Relaxed structures: Cmcm ScGe(010) on R3m BaTiO3(11-20)

3 cells of ScGe(010) on 2 of BaTiO3(11-20), with [100] along [1-10-1]; the film is strained by +0.5% and −0.2% in the plane and +0.1% along its normal. The learned potential PET-MAD placed the film on the substrate, for up to three pairs of terminations. DFT then relaxed up to 6 Å on each side of the interface, with the rest of the substrate held and the rest of the film rigid, and the same atoms of each slab alone.

The strained slab of Cmcm ScGe(010) alone (18 Ge and 18 Sc atoms), relaxed in r2SCAN+rVV10:
36
Lattice="4.0016 0 0 0.0307 11.3289 0 0 0 25.6" pbc="T T F"
Sc 1.93 1.107 6.533
Sc 1.94 4.884 6.533
Sc 1.95 8.66 6.533
Ge 3.936 2.996 6.751
Ge 3.946 6.772 6.751
Ge 3.956 10.548 6.751
Ge 3.93 1.107 8.677
Ge 3.941 4.883 8.677
Ge 3.951 8.66 8.677
Sc 1.935 2.995 9.141
Sc 1.945 6.771 9.141
Sc 1.955 10.548 9.141
Sc 3.929 1.106 11.424
Sc 3.939 4.882 11.424
Sc 3.949 8.659 11.424
Ge 1.933 2.994 11.897
Ge 1.944 6.77 11.897
Ge 1.954 10.547 11.897
Ge 1.928 1.106 13.704
Ge 1.938 4.882 13.704
Ge 1.949 8.659 13.704
Sc 3.934 2.994 14.176
Sc 3.944 6.77 14.176
Sc 3.955 10.547 14.176
Sc 1.931 1.103 16.448
Sc 1.942 4.879 16.448
Sc 1.952 8.656 16.448
Ge 3.936 2.993 16.919
Ge 3.946 6.77 16.919
Ge 3.957 10.546 16.919
Ge 3.933 1.105 18.822
Ge 3.943 4.882 18.822
Ge 3.954 8.658 18.822
Sc 1.936 2.994 19.057
Sc 1.946 6.771 19.057
Sc 1.956 10.547 19.057
